Relaxed structures: AuPb on amorphous Al2O3

The learned potential PET-MAD made the oxide and the electrode by melting and quenching. DFT then relaxed the atoms toward forces of 0.1 eV/Å.

A periodic stack of oxide and electrode (Al58Au26O87Pb25), relaxed in r2SCAN:
196
Lattice="10.5 0 0 0 10.5 0 0 0 28.1678" pbc="T T T"
O 2.735 3.88 0.146
Al 2.925 5.701 0.128
O 6.284 3.416 0.273
O 9.135 4.343 0.29
Al 0.394 0.311 0.402
O 6.592 5.891 0.429
Al 5.854 1.714 0.548
O 4.075 1.297 0.706
O 1.794 9.667 0.848
Al 3.615 10.033 0.874
Al 2.725 2.406 1.017
O 1.151 5.903 0.961
Al 1.212 7.746 1.033
Al 5.743 7.399 1.144
Al 7.552 4.577 1.176
O 9.854 8.061 1.279
Al 10.244 5.068 1.472
O 4.132 6.403 1.479
O 4.995 9.233 1.663
O 10.246 0.948 1.929
O 6.313 1.227 2.168
O 8.833 5.901 2.251
O 8.135 9.549 2.546
O 6.686 7.452 2.621
O 2.353 2.171 2.725
O 0.31 3.921 2.665
O 2.019 7.648 2.661
Al 8.544 7.768 2.693
Al 6.375 9.977 2.681
O 7.455 3.896 2.783
Al 0.565 2.198 2.907
Al 3.344 6.41 3.114
Al 9.294 0.215 3.384
Al 6.708 2.469 3.552
O 2.747 4.819 3.66
Al 8.149 5.287 3.86
O 7.937 1.225 4.055
O 4.957 2.762 4.068
Al 1.138 8.187 4.073
Al 3.137 3.018 4.202
O 10.261 9.288 4.2
O 10.454 1.379 4.301
Al 0.903 4.774 4.277
O 5.944 9.384 4.273
O 8.461 7.163 4.398
Al 6.134 7.463 4.388
O 4.28 7.182 4.477
O 6.487 5.658 4.609
O 9.581 4.679 4.746
O 0.971 6.554 4.801
O 2.307 9.088 5.013
O 1.493 3.269 5.131
O 7.141 3.126 5.384
O 3.449 1.594 5.6
Al 7.999 1.538 5.864
Al 0.47 1.977 5.863
Al 5.123 2.313 5.883
Al 3.451 7.967 5.881
Al 2.798 0.019 5.995
Al 5.979 9.712 6.018
Al 6.448 4.644 6.057
Al 10.178 9.664 6.053
Al 8.312 7.24 6.191
O 6.707 8.039 6.198
O 6.233 0.948 6.293
O 8.708 10.475 6.274
O 1.065 0.361 6.478
Al 9.388 4.396 6.497
O 4.241 9.475 6.488
O 9.46 2.607 6.573
O 5.05 3.863 6.703
O 7.954 5.489 6.742
Al 0.847 6.697 6.659
O 9.957 7.951 6.65
O 2.442 7.203 7.019
O 0.215 5.208 7.207
Pb 4.16 4.12 9.521
Pb 8.873 1.659 9.773
Pb 7.218 5.914 9.841
Pb 5.858 0.288 10.046
Pb 1.164 4.785 9.991
Pb 1.598 1.557 10.271
Pb 4.311 7.329 10.527
Pb 8.558 9.156 10.551
Au 6.426 3.146 10.73
Au 3.354 9.983 10.837
Au 9.865 6.684 10.987
Pb 9.067 4.071 11.586
Pb 1.047 8.798 11.711
Au 3 5.126 12.188
Au 6.769 7.597 12.196
Au 10.057 0.689 12.289
Pb 3.974 2.089 12.377
Au 7.273 1.032 12.532
Au 1.218 3.099 12.8
Pb 5.757 5.024 12.944
Au 5.191 9.861 13.063
Au 3.507 7.6 13.343
Au 9.08 8.387 13.464
Au 0.949 6.337 13.553
Au 9.177 2.887 14.047
Au 1.076 0.893 14.608
Au 8.675 0.315 14.903
Pb 6.352 2.566 14.991
Pb 8.934 5.74 15.046
Au 3.255 9.647 15.114
Pb 6.252 7.582 15.166
Pb 2.979 3.997 15.309
Au 0.62 8.61 15.376
Au 6.062 10.334 15.782
Au 0.316 3.14 16.231
Au 3.618 6.968 16.2
Au 0.964 5.922 16.334
Au 3.885 1.453 16.453
Au 8.56 8.784 16.698
Au 5.641 5.212 16.995
Au 8 3.724 17.099
Au 1.279 0.08 17.297
Pb 9.158 1.154 17.785
Pb 3.609 9.143 18.107
Pb 0.291 8.017 18.393
Pb 2.046 2.5 18.461
Pb 5.562 2.658 18.46
Pb 7.531 6.799 18.48
Pb 2.888 5.653 18.584
Pb 6.604 9.958 18.602
Pb 10.102 4.816 18.715
O 3.62 8.39 21.029
O 0.415 2.224 21.18
O 6.64 7.07 21.18
O 1.903 4.891 21.546
O 0.709 9.563 21.514
O 6.013 2.905 21.631
Al 5.004 7.517 21.665
Al 0.04 0.696 21.839
O 4.583 5.69 21.891
O 9.65 7.03 21.916
Al 0.654 6.08 22.041
Al 2.262 8.893 21.966
O 8.989 10.433 22.091
Al 1.047 3.422 22.204
Al 5.9 4.518 22.231
Al 7.875 6.78 22.337
Al 9.646 8.817 22.525
Al 3.343 4.667 22.707
O 1.772 7.302 22.715
O 6.828 0.347 23.045
Al 5.989 1.872 23.07
O 2.526 3.035 23.075
O 7.33 5.229 23.099
O 5.264 8.579 23.101
O 0.146 4.697 23.215
O 8.047 8.191 23.376
O 2.538 9.953 23.434
Al 8.498 0.91 23.644
O 10.431 1.145 23.657
O 4.899 3.891 23.66
O 4.552 1.041 23.916
Al 6.813 9.329 23.926
O 7.55 2.532 23.977
O 0.002 9.022 24.071
Al 4.229 9.625 24.132
O 3.134 5.5 24.312
Al 3.244 2.087 24.367
Al 2.321 7.017 24.356
Al 1.073 10.486 24.539
Al 7.504 4.193 24.58
Al 0.113 5.025 24.937
O 3.305 8.226 25.127
O 8.213 10.397 25.129
O 0.779 6.646 25.186
Al 4.382 4.62 25.294
O 5.686 9.45 25.328
O 1.966 1.339 25.372
O 8.948 4.706 25.474
Al 10.402 8.189 25.599
O 3.518 3.149 25.79
O 6.201 4.561 25.765
O 0.692 3.908 26.234
O 1.129 9.425 26.195
Al 1.983 2.723 26.632
Al 8.254 0.648 26.7
O 9.216 7.677 26.683
Al 2.674 8.704 26.687
O 8.924 2.17 26.761
Al 9.503 3.711 26.86
O 4.219 5.501 26.972
Al 5.814 9.562 27.037
Al 5.779 4.841 27.45
O 4.059 9.536 27.404
O 6.57 0.633 27.477
O 2.332 7.397 27.776
O 9.344 10.214 27.816
O 1.43 1.719 28.087
O 6.834 8.471 28.073
Al 8.722 8.538 28.057

A periodic stack of oxide and electrode (Al58Au26O87Pb25), relaxed in r2SCAN:
196
Lattice="10.5 0 0 0 10.5 0 0 0 27.9156" pbc="T T T"
O 4.678 2.352 0.05
O 10.257 7.322 0.146
O 4.02 5.291 0.21
O 6.004 10.316 0.192
O 6.824 4.094 0.302
Al 5.878 8.625 0.442
O 0.485 1.601 0.622
Al 5.153 3.991 0.599
Al 0.664 3.369 0.781
O 7.574 8.083 0.824
Al 2.452 5.247 1.046
Al 5.765 1.246 1.051
O 0.543 9.518 1.168
Al 7.989 3.523 1.433
O 4.465 8.34 1.401
O 7.455 1.774 1.643
O 2.241 3.586 1.672
O 9.739 3.902 1.684
O 1.728 6.558 1.942
Al 0.349 7.801 1.887
Al 0.853 0.523 2.024
O 4.854 3.977 2.388
O 4.783 1.364 2.534
O 9.31 6.889 2.593
Al 7.713 7.693 2.639
O 6.154 6.766 2.715
Al 8.149 0.65 2.834
O 2.364 0.971 2.771
Al 3.382 2.719 2.76
O 7.716 4.526 2.857
O 9.924 0.656 3.035
Al 4.633 7.692 2.977
O 7.555 9.48 3.09
Al 6.06 5.045 3.184
Al 9.425 5.163 3.23
Al 3.843 0.21 3.474
O 3.699 6.401 3.743
O 0.935 8.146 3.692
Al 1.876 6.55 3.77
O 0.566 5.293 4.008
O 4.413 9.133 4.038
O 2.828 3.313 4.386
O 7.947 1.229 4.476
O 7.598 7.546 4.729
Al 9.934 0.776 4.836
O 6.123 5.086 4.906
Al 7.613 9.274 4.915
O 3.821 0.983 5.038
O 10.39 2.447 5.086
O 8.895 5.031 5.142
Al 0.236 8.732 5.266
O 9.239 9.71 5.33
O 1.027 10.392 5.45
Al 1.409 3.216 5.551
Al 3.869 6.13 5.621
O 2.122 6.357 5.609
Al 7.489 6.069 5.651
Al 3.895 2.694 5.757
Al 0.406 5.87 5.813
Al 4.761 9.118 5.923
O 6.372 10.111 5.893
Al 6.992 1.412 5.955
Al 9.321 3.541 6.094
O 4.938 7.4 6.109
Al 2.531 0.431 6.206
O 5.633 2.532 6.153
O 10.244 7.387 6.218
O 4.13 4.501 6.395
Al 5.9 4.272 6.505
O 2.38 2.179 6.648
O 0.418 4.293 6.612
O 8.171 2.454 6.761
O 3.475 9.706 6.921
O 7.074 5.342 7.207
Pb 9.126 0.816 9.117
Pb 5.823 6.775 9.293
Pb 8.906 7.968 9.372
Pb 5.941 10.163 9.415
Pb 3.218 4.654 9.483
Pb 1.655 7.556 9.606
Pb 1.782 1.446 9.868
Pb 9.843 4.657 10.237
Au 6.861 2.131 10.426
Au 3.472 9.685 11.147
Au 4.115 2.119 11.329
Au 0.711 9.727 11.292
Au 5.551 4.441 11.372
Au 3.678 6.751 11.433
Au 7.701 6.378 11.578
Au 8.266 9.979 11.613
Au 10.119 1.883 11.739
Au 5.877 8.578 11.845
Au 10.409 7.103 12.007
Au 8.081 3.684 12.398
Pb 1.709 4.144 12.547
Pb 6.375 1.257 13.349
Au 5.494 6.292 13.464
Pb 2.842 0.63 13.663
Au 4.169 3.734 13.837
Pb 9.785 9.308 14.006
Pb 2.325 7.741 14.068
Pb 9.782 5.513 14.243
Pb 9.602 2.246 14.611
Pb 6.475 8.817 14.71
Pb 6.704 4.261 15.128
Au 1.898 2.816 15.411
Au 4.574 1.521 15.842
Au 1.345 10.017 15.914
Au 1.922 5.52 16.041
Au 4.977 6.728 16.184
Au 0.054 7.465 16.368
Au 4.121 9.385 16.405
Au 7.94 6.437 16.592
Au 4.152 4.078 16.75
Au 8.567 9.351 16.78
Pb 7.187 1.294 16.949
Au 10.495 1.609 17.291
Au 8.815 3.813 17.392
Pb 2.696 7.54 18.062
Pb 2.881 0.815 18.203
Pb 1.248 3.854 18.353
Pb 6.238 8.509 18.371
Pb 6.09 5.237 18.544
Pb 0.144 9.634 18.661
Pb 9.746 6.285 18.914
O 3.633 7.671 20.751
O 5.346 10.27 20.858
O 9.001 3.138 21.112
O 2.076 4.993 21.061
Al 2.469 6.61 21.446
O 6.095 2.706 21.536
Al 4.171 9.154 21.472
O 0.952 2.229 21.616
O 0.863 7.466 21.571
O 2.559 10.063 21.61
Al 7.57 3.772 21.681
O 7.46 5.595 21.738
Al 8.86 6.741 21.72
Al 6.265 0.899 21.768
O 10.291 10.47 21.845
Al 1.012 9.193 21.858
Al 9.722 1.815 21.969
O 7.99 0.82 22.081
O 3.326 2.524 22.051
Al 1.866 3.663 22.06
O 8.287 8.318 22.052
Al 2.219 1.151 22.248
Al 4.758 3.374 22.488
O 4.807 5.095 22.517
Al 8.779 9.838 22.587
Al 6.361 5.511 23.139
O 4.565 8.707 23.165
O 9.671 6.309 23.32
O 2.557 6.697 23.274
O 5.591 0.713 23.421
O 7.275 3.931 23.548
Al 0.828 7.093 23.586
O 0.874 8.853 23.62
O 9.848 2.428 23.753
O 1.686 0.893 23.923
O 1.807 3.803 23.878
Al 4.041 7.193 24.099
O 4.723 3.216 24.345
O 5.957 6.748 24.303
O 9.156 10.086 24.322
Al 4.968 9.83 24.532
Al 8.472 3.118 24.63
Al 0.453 10.206 24.693
Al 5.719 1.831 24.773
Al 0.985 2.344 24.761
Al 3.234 4.048 24.958
Al 9.365 5.986 25.065
O 7.434 1.739 25.342
O 6.638 9.401 25.271
O 3.757 5.714 25.399
O 0.538 6.512 25.358
O 3.826 8.571 25.451
Al 8.055 0.017 25.624
O 9.059 4.4 25.617
Al 6.693 7.66 25.584
O 4.624 0.767 25.659
O 0.18 1.196 25.902
O 2.543 2.784 26.048
O 8.359 7.247 25.986
O 0.901 9.294 26.192
Al 2.575 9.046 26.652
Al 3.517 1.491 26.824
Al 4.073 6.59 26.904
Al 0.933 6.52 27.041
O 5.639 7.419 27
O 8.978 9.937 27.075
O 2.502 7.348 27.299
Al 0.334 0.123 27.353
O 2.63 0.125 27.432
Al 8.845 8.192 27.502
O 1.169 4.883 27.747

A periodic stack of oxide and electrode (Al58Au26O87Pb25), relaxed in r2SCAN:
196
Lattice="10.5 0 0 0 10.5 0 0 0 28.8362" pbc="T T T"
Al 3.686 1.261 0.213
O 4.576 2.786 0.174
O 5.574 7.547 0.469
O 5.039 10.457 0.513
Al 9.116 5.381 0.551
Al 2.006 5.492 0.562
Al 9.784 9.641 0.65
O 8.639 3.619 0.745
Al 4.355 8.838 0.672
Al 6.214 3.158 0.751
Al 6.75 10.478 0.929
O 9.831 0.849 0.959
O 7.128 1.677 0.987
O 1.144 9.553 1
O 0.296 5.171 1.06
O 7.876 6.382 1.092
O 2.228 7.144 1.161
Al 1.204 0.851 1.49
O 5.744 4.62 1.687
Al 8.877 2.107 1.76
Al 6.275 6.397 1.808
O 3.013 1.329 2.022
O 9.504 8.612 2.039
O 2.475 4.552 2.101
O 0.311 2.513 2.445
O 3.935 8.956 2.388
O 6.791 9.625 2.539
Al 0.749 4.239 2.574
Al 4.186 4.685 2.643
Al 2.991 7.493 2.748
O 4.391 6.399 2.837
Al 8.081 8.441 3.054
O 0.819 0.116 3.242
O 8.182 1.905 3.323
Al 0.278 8.947 3.285
O 6.975 7.092 3.364
Al 5.195 9.597 3.522
Al 3.659 1.924 3.563
O 5.116 0.863 3.823
O 1.589 7.819 3.821
O 4.458 3.509 3.897
Al 0.602 1.651 4.024
O 10.409 4.641 3.998
Al 6.86 1.381 4.316
O 9.313 8.627 4.388
O 2.158 2.404 4.51
O 5.128 8.51 4.832
Al 6.137 7.141 4.948
O 7.423 0.078 5.319
O 6.564 2.699 5.447
O 2.27 5.568 5.385
O 10.235 1.235 5.454
O 5.767 5.566 5.631
Al 1.552 7.135 5.561
Al 2.33 3.854 5.733
Al 5.219 3.861 5.739
Al 10.11 4.915 5.671
O 10.347 6.648 6.015
Al 9.138 7.938 6.008
O 7.538 7.243 6.141
Al 8.851 0.343 6.175
O 8.529 4.608 6.422
O 0.669 3.647 6.51
O 3.768 3.445 6.561
O 1.726 8.519 6.59
Al 7.644 3.097 6.794
Al 0.081 2.063 7.015
Al 7.06 5.665 7.016
O 9.577 9.398 6.961
O 8.777 1.844 7.3
O 6.357 4.022 7.535
Al 0.812 9.572 7.594
O 0.971 0.821 7.826
Pb 6.478 9.573 8.707
Pb 3.931 7.147 9.142
Pb 4.818 3.929 9.445
Pb 1.695 4.8 9.433
Au 6.776 6.593 9.359
Pb 2.354 1.606 9.843
Pb 9.116 5.102 10.144
Au 4.007 9.863 10.21
Au 6.018 1.261 10.429
Pb 1.066 8.904 10.396
Au 8.396 8.561 10.482
Au 6.989 3.68 11.38
Au 5.167 5.826 11.748
Au 0.669 6.34 11.656
Pb 8.654 0.676 11.994
Au 0.481 2.402 12.018
Au 3.167 7.687 11.994
Au 2.646 4.287 12.178
Pb 4.665 2.227 12.809
Au 9.626 8.279 12.892
Pb 1.787 0.13 13.147
Pb 7.468 6.437 13.569
Pb 5.164 9.076 13.567
Pb 10.326 4.517 13.894
Au 7.278 3.558 14.136
Au 6.843 0.873 14.249
Pb 1.268 7.251 14.563
Pb 4.41 6.006 14.789
Au 2.769 3.437 14.869
Au 8.249 9.087 15.103
Au 3.899 0.863 15.207
Pb 9.211 1.738 15.712
Au 0.414 9.891 15.673
Au 3.538 8.708 16.109
Au 5.325 3.131 16.319
Au 7.17 5.142 16.371
Au 6.045 9.895 16.535
Au 9.25 6.915 16.561
Pb 1.696 1.673 17.02
Au 2.012 5.053 16.974
Au 1.18 7.834 17.452
Pb 9.862 4.303 17.638
Au 6.677 7.494 17.796
Au 4.418 1.054 18.043
Pb 8.706 9.679 17.965
Pb 7.206 2.107 18.302
Pb 3.824 6.891 18.436
Pb 3.779 3.677 18.918
Pb 2.398 9.72 19.231
Pb 6.797 5.163 19.297
Pb 5.639 9.48 19.579
O 9.188 5.433 20.492
O 0.484 8.044 21.449
Al 9.823 6.777 21.458
Al 9.825 4.211 21.573
O 0.237 2.685 21.74
O 3.442 3.597 21.77
O 8.664 0.364 22.329
Al 2.062 2.6 22.318
O 0.319 5.447 22.346
O 8.422 7.596 22.287
O 6.232 5.59 22.374
O 2.225 0.894 22.467
O 8.468 3.497 22.563
Al 4.623 4.634 22.584
Al 9.389 1.864 22.691
Al 1.144 8.436 22.974
Al 8.737 9.276 22.992
O 3.463 5.878 23.15
O 2.806 8.944 23.249
Al 6.964 7.082 23.336
Al 7.192 4.435 23.362
Al 1.743 5.368 23.409
Al 3.219 0.214 23.701
O 5.677 3.578 23.723
O 1.713 3.62 23.798
O 10.349 9.289 23.833
Al 3.559 7.479 24.048
O 5.351 7.618 23.958
O 1.42 6.997 24.123
O 7.423 8.874 24.135
O 3.62 1.869 24.421
O 9.627 1.928 24.458
O 7.723 5.771 24.492
O 4.433 10.031 24.841
Al 5.875 9.035 24.934
Al 5.25 2.345 24.995
O 6.727 1.484 25.335
Al 2.751 3.346 25.292
O 10.216 4.936 25.452
Al 8.401 1.241 25.644
Al 10.372 3.16 25.562
O 2.401 5.18 25.633
Al 10.456 9.247 25.595
Al 0.898 6.305 25.808
O 9.987 7.482 25.814
O 3.352 7.73 25.809
Al 8.754 6.131 25.994
O 1.41 10.06 26.146
O 1.413 2.517 26.182
O 4.353 3.39 26.157
O 8.951 10.101 26.161
Al 3.804 9.419 26.565
O 9.051 2.542 26.726
O 5.587 8.834 26.709
Al 3.253 6.238 26.875
O 7.664 7.349 26.911
Al 1.902 1.018 27.025
O 5.051 5.936 27.061
O 3.624 0.633 27.208
Al 8.558 8.795 27.373
O 1.53 6.73 27.511
O 8.928 5.212 27.591
Al 6.015 7.305 27.55
Al 4.741 4.154 27.692
Al 8.25 3.609 27.818
O 6.535 3.782 27.927
O 10.203 8.632 28.074
O 3.199 4.963 28.25
O 3.209 8.726 28.182
Al 1.508 8.236 28.644
O 1.841 1.422 28.728
O 7.958 9.627 28.805
